Relaxed structures: P42/mnm Ti2N(210) on P63/mmc Mg(0001)

2 cells of Ti2N(210) on 8 of Mg(0001), with [001] along [11-20]; the film is strained by +3.9% and −1.3% in the plane and −0.7% along its normal. The learned potential PET-MAD placed the film on the substrate, for up to three pairs of terminations. DFT then relaxed up to 6 Å on each side of the interface, with the rest of the substrate held and the rest of the film rigid, and the same atoms of each slab alone.

The interface (40 Mg, 24 N and 48 Ti atoms), relaxed in r2SCAN+rVV10:
112
Lattice="6.2835 0 0 0 10.8834 0 0 0 38.4" pbc="T T F"
Mg 1.571 0.907 7.081
Mg 4.713 0.907 7.081
Mg 0 3.628 7.081
Mg 3.142 3.628 7.081
Mg 1.571 6.349 7.081
Mg 4.713 6.349 7.081
Mg 0 9.07 7.081
Mg 3.142 9.07 7.081
Mg 0.001 1.813 9.697
Mg 3.143 1.813 9.697
Mg 1.572 4.534 9.697
Mg 4.714 4.534 9.697
Mg 0.001 7.255 9.697
Mg 3.143 7.255 9.697
Mg 1.572 9.975 9.697
Mg 4.714 9.975 9.697
Mg 1.571 0.907 12.294
Mg 4.713 0.907 12.294
Mg 0 3.628 12.294
Mg 3.142 3.628 12.294
Mg 1.571 6.349 12.294
Mg 4.713 6.349 12.294
Mg 0 9.069 12.294
Mg 3.142 9.069 12.294
Mg 3.003 1.903 14.822
Mg 6.145 1.903 14.822
Mg 0.151 7.325 14.823
Mg 3.293 7.325 14.823
Mg 1.34 4.557 14.938
Mg 4.482 4.557 14.938
Mg 1.813 10.005 14.977
Mg 4.955 10.005 14.978
Mg 2.226 6.157 17.341
Mg 5.368 6.157 17.341
Mg 0.804 0.722 17.359
Mg 3.945 0.722 17.359
Mg 2.328 3.268 17.734
Mg 5.47 3.268 17.734
Mg 0.669 8.659 17.689
Mg 3.811 8.659 17.689
Ti 2.277 10.344 19.607
Ti 5.419 10.344 19.607
Ti 0.717 5.058 19.684
Ti 3.859 5.058 19.684
N 0.705 9.017 19.832
N 3.847 9.018 19.832
Ti 0.699 1.959 20.079
Ti 3.841 1.959 20.079
Ti 2.278 7.6 20.189
Ti 5.42 7.6 20.189
N 2.285 5.632 20.896
N 5.426 5.632 20.896
Ti 2.28 3.724 21.719
Ti 5.421 3.724 21.719
Ti 0.708 9.437 21.857
Ti 3.85 9.437 21.857
N 0.708 2.345 22.07
N 3.849 2.345 22.07
Ti 0.71 6.136 22.246
Ti 3.852 6.136 22.246
Ti 2.278 1 22.397
Ti 5.42 1 22.397
N 2.279 9.953 23.146
N 5.421 9.953 23.146
Ti 2.28 8.018 23.844
Ti 5.422 8.018 23.844
Ti 0.708 2.925 24.025
Ti 3.85 2.925 24.025
N 0.709 6.668 24.235
N 3.851 6.668 24.235
Ti 0.709 10.412 24.464
Ti 3.851 10.412 24.464
Ti 2.28 5.335 24.696
Ti 5.422 5.335 24.696
N 2.278 3.394 25.345
N 5.42 3.394 25.345
Ti 2.28 1.452 25.989
Ti 5.422 1.452 25.989
Ti 0.709 7.306 26.193
Ti 3.851 7.306 26.193
N 0.71 0.129 26.438
N 3.852 0.129 26.438
Ti 0.707 3.895 26.666
Ti 3.849 3.895 26.666
Ti 2.281 9.664 26.815
Ti 5.422 9.664 26.815
N 2.279 7.733 27.489
N 5.421 7.733 27.489
Ti 2.279 5.825 28.286
Ti 5.421 5.825 28.286
Ti 0.708 0.644 28.401
Ti 3.85 0.644 28.401
N 0.71 4.444 28.665
N 3.851 4.444 28.665
Ti 0.708 8.266 28.784
Ti 3.85 8.266 28.784
Ti 2.281 3.022 28.895
Ti 5.423 3.022 28.895
N 2.277 1.147 29.764
N 5.419 1.147 29.764
Ti 2.279 10.061 30.378
Ti 5.42 10.061 30.378
Ti 0.714 4.644 30.719
Ti 3.856 4.644 30.719
Ti 0.707 1.663 30.927
Ti 3.848 1.663 30.927
N 0.707 8.667 30.867
N 3.848 8.667 30.867
Ti 2.279 7.394 30.979
Ti 5.421 7.394 30.979
N 2.284 5.526 31.373
N 5.426 5.526 31.373

The strained slab of P42/mnm Ti2N(210) alone (24 N and 48 Ti atoms), relaxed in r2SCAN+rVV10:
72
Lattice="6.2835 0 0 0 10.8834 0 0 0 25.6" pbc="T T F"
Ti 2.279 10.304 6.907
Ti 5.421 10.304 6.907
Ti 0.708 5.077 7.006
Ti 3.85 5.077 7.006
N 0.708 9.01 7.006
N 3.85 9.01 7.006
Ti 0.708 1.932 7.361
Ti 3.85 1.932 7.361
Ti 2.279 7.601 7.459
Ti 5.421 7.601 7.459
N 2.279 5.622 8.151
N 5.421 5.622 8.151
Ti 2.279 3.684 8.944
Ti 5.421 3.684 8.944
Ti 0.709 9.389 9.095
Ti 3.85 9.389 9.095
N 0.708 2.297 9.315
N 3.85 2.297 9.315
Ti 0.709 6.099 9.51
Ti 3.85 6.099 9.51
Ti 2.279 0.942 9.645
Ti 5.421 0.942 9.645
N 2.28 9.909 10.413
N 5.421 9.909 10.413
Ti 2.279 7.984 11.099
Ti 5.421 7.984 11.099
Ti 0.708 2.877 11.275
Ti 3.85 2.877 11.275
N 0.709 6.633 11.494
N 3.85 6.633 11.494
Ti 0.709 10.385 11.714
Ti 3.851 10.385 11.714
Ti 2.28 5.301 11.949
Ti 5.421 5.301 11.949
N 2.278 3.36 12.598
N 5.42 3.36 12.598
Ti 2.28 1.418 13.243
Ti 5.422 1.418 13.243
Ti 0.708 7.272 13.446
Ti 3.85 7.272 13.446
N 0.71 0.095 13.692
N 3.851 0.095 13.692
Ti 0.707 3.861 13.92
Ti 3.849 3.861 13.92
Ti 2.28 9.63 14.069
Ti 5.422 9.63 14.069
N 2.279 7.699 14.743
N 5.421 7.699 14.743
Ti 2.279 5.79 15.54
Ti 5.42 5.79 15.54
Ti 0.708 0.609 15.654
Ti 3.849 0.609 15.654
N 0.709 4.41 15.919
N 3.851 4.41 15.919
Ti 0.707 8.232 16.037
Ti 3.849 8.232 16.037
Ti 2.281 2.987 16.148
Ti 5.423 2.987 16.148
N 2.276 1.112 17.018
N 5.418 1.112 17.018
Ti 2.278 10.026 17.632
Ti 5.42 10.026 17.632
Ti 0.713 4.609 17.973
Ti 3.855 4.609 17.973
N 0.706 8.633 18.121
N 3.848 8.633 18.121
Ti 0.706 1.629 18.181
Ti 3.848 1.629 18.181
Ti 2.279 7.359 18.233
Ti 5.42 7.359 18.233
N 2.284 5.492 18.627
N 5.426 5.492 18.627

The interface (40 Mg, 24 N and 48 Ti atoms), relaxed in r2SCAN+rVV10:
112
Lattice="6.2835 0 0 0 10.8834 0 0 0 38.4" pbc="T T F"
Mg 1.571 0.907 7.309
Mg 4.713 0.907 7.309
Mg 0 3.628 7.309
Mg 3.142 3.628 7.309
Mg 1.571 6.349 7.309
Mg 4.713 6.349 7.309
Mg 0 9.07 7.309
Mg 3.142 9.07 7.309
Mg 0.001 1.813 9.925
Mg 3.143 1.813 9.925
Mg 1.572 4.534 9.925
Mg 4.714 4.534 9.925
Mg 0.001 7.255 9.925
Mg 3.143 7.255 9.925
Mg 1.572 9.975 9.925
Mg 4.714 9.975 9.925
Mg 1.571 0.907 12.522
Mg 4.713 0.907 12.522
Mg 0 3.628 12.522
Mg 3.142 3.628 12.522
Mg 1.571 6.349 12.522
Mg 4.713 6.349 12.522
Mg 0 9.069 12.522
Mg 3.142 9.069 12.522
Mg 0.093 1.826 15.04
Mg 3.234 1.826 15.04
Mg 3.038 7.29 15.064
Mg 6.18 7.29 15.064
Mg 1.743 10.042 15.135
Mg 4.885 10.042 15.135
Mg 1.364 4.615 15.199
Mg 4.505 4.615 15.199
Mg 2.523 3.155 17.577
Mg 5.665 3.155 17.577
Mg 0.942 8.533 17.581
Mg 4.084 8.533 17.581
Mg 0.953 0.669 17.876
Mg 4.095 0.669 17.876
Mg 2.518 5.999 18.036
Mg 5.66 5.999 18.036
N 2.514 7.961 19.046
N 5.655 7.961 19.046
Ti 2.513 9.87 19.763
Ti 5.654 9.87 19.763
Ti 0.948 4.2 19.916
Ti 4.089 4.2 19.916
N 0.942 0.305 20.03
N 4.083 0.305 20.03
Ti 0.947 7.326 20.203
Ti 4.088 7.326 20.203
Ti 2.516 1.671 20.414
Ti 5.657 1.671 20.414
N 2.517 3.634 21.119
N 5.659 3.634 21.119
Ti 2.514 5.535 21.928
Ti 5.656 5.535 21.928
Ti 0.942 10.667 22.046
Ti 4.084 10.667 22.046
N 0.942 6.919 22.249
N 4.084 6.919 22.249
Ti 0.944 3.138 22.468
Ti 4.086 3.138 22.468
Ti 2.512 8.244 22.656
Ti 5.654 8.244 22.656
N 2.513 10.177 23.352
N 5.654 10.177 23.352
Ti 2.513 1.226 24.025
Ti 5.655 1.226 24.025
Ti 0.942 6.305 24.22
Ti 4.084 6.305 24.22
N 0.943 2.569 24.435
N 4.084 2.569 24.435
Ti 0.942 9.748 24.687
Ti 4.084 9.748 24.687
Ti 2.514 3.893 24.891
Ti 5.656 3.893 24.891
N 2.512 5.833 25.54
N 5.654 5.833 25.54
Ti 2.514 7.776 26.184
Ti 5.656 7.776 26.184
Ti 0.943 1.921 26.388
Ti 4.084 1.921 26.388
N 0.943 9.095 26.626
N 4.084 9.095 26.626
Ti 0.941 5.343 26.846
Ti 4.083 5.343 26.846
Ti 2.513 10.442 27.023
Ti 5.655 10.442 27.023
N 2.513 1.492 27.686
N 5.654 1.492 27.686
Ti 2.514 3.405 28.498
Ti 5.656 3.405 28.498
Ti 0.942 8.582 28.61
Ti 4.083 8.582 28.61
N 0.943 4.777 28.801
N 4.085 4.777 28.801
Ti 0.941 0.962 28.98
Ti 4.083 0.962 28.98
Ti 2.514 6.17 29.121
Ti 5.656 6.17 29.121
N 2.51 8.067 29.978
N 5.652 8.067 29.978
Ti 2.512 10.071 30.588
Ti 5.654 10.071 30.588
Ti 0.945 4.526 30.804
Ti 4.087 4.526 30.804
N 0.939 0.622 31.066
N 4.081 0.622 31.066
Ti 2.514 1.915 31.149
Ti 5.656 1.915 31.149
Ti 0.939 7.519 31.134
Ti 4.081 7.519 31.134

The strained slab of P42/mnm Ti2N(210) alone (24 N and 48 Ti atoms), relaxed in r2SCAN+rVV10:
72
Lattice="6.2835 0 0 0 10.8834 0 0 0 25.6" pbc="T T F"
N 2.499 8.024 6.966
N 5.641 8.024 6.965
Ti 2.498 9.886 7.289
Ti 5.64 9.886 7.289
N 0.927 0.28 7.402
N 4.069 0.28 7.402
Ti 0.928 4.172 7.438
Ti 4.07 4.172 7.438
Ti 0.928 7.177 7.629
Ti 4.07 7.177 7.629
Ti 2.499 1.666 7.896
Ti 5.64 1.666 7.896
N 2.499 3.615 8.589
N 5.641 3.615 8.589
Ti 2.499 5.514 9.425
Ti 5.641 5.514 9.425
Ti 0.928 10.758 9.52
Ti 4.07 10.758 9.52
N 0.928 6.931 9.664
N 4.07 6.931 9.664
Ti 0.928 3.127 9.938
Ti 4.07 3.127 9.938
Ti 2.499 8.289 10.07
Ti 5.641 8.289 10.071
N 2.499 10.213 10.826
N 5.641 10.213 10.826
Ti 2.499 1.25 11.512
Ti 5.641 1.25 11.512
Ti 0.928 6.362 11.669
Ti 4.07 6.362 11.669
N 0.929 2.603 11.911
N 4.07 2.603 11.911
Ti 0.928 9.779 12.149
Ti 4.07 9.779 12.149
Ti 2.5 3.924 12.353
Ti 5.642 3.924 12.353
N 2.498 5.864 13.002
N 5.64 5.864 13.002
Ti 2.5 7.807 13.646
Ti 5.642 7.807 13.646
Ti 0.929 1.952 13.85
Ti 4.07 1.952 13.85
N 0.929 9.126 14.088
N 4.07 9.126 14.088
Ti 0.927 5.374 14.308
Ti 4.069 5.374 14.308
Ti 2.499 10.473 14.485
Ti 5.641 10.473 14.485
N 2.499 1.523 15.148
N 5.641 1.523 15.148
Ti 2.501 3.436 15.96
Ti 5.642 3.436 15.96
Ti 0.928 8.613 16.072
Ti 4.069 8.613 16.072
N 0.929 4.808 16.263
N 4.071 4.808 16.263
Ti 0.927 0.993 16.442
Ti 4.069 0.993 16.442
Ti 2.5 6.201 16.583
Ti 5.642 6.201 16.583
N 2.496 8.098 17.44
N 5.638 8.098 17.44
Ti 2.498 10.102 18.05
Ti 5.64 10.102 18.05
Ti 0.931 4.557 18.267
Ti 4.073 4.557 18.267
N 0.925 0.653 18.528
N 4.067 0.653 18.528
Ti 2.5 1.946 18.611
Ti 5.642 1.946 18.611
Ti 0.925 7.55 18.596
Ti 4.067 7.55 18.596
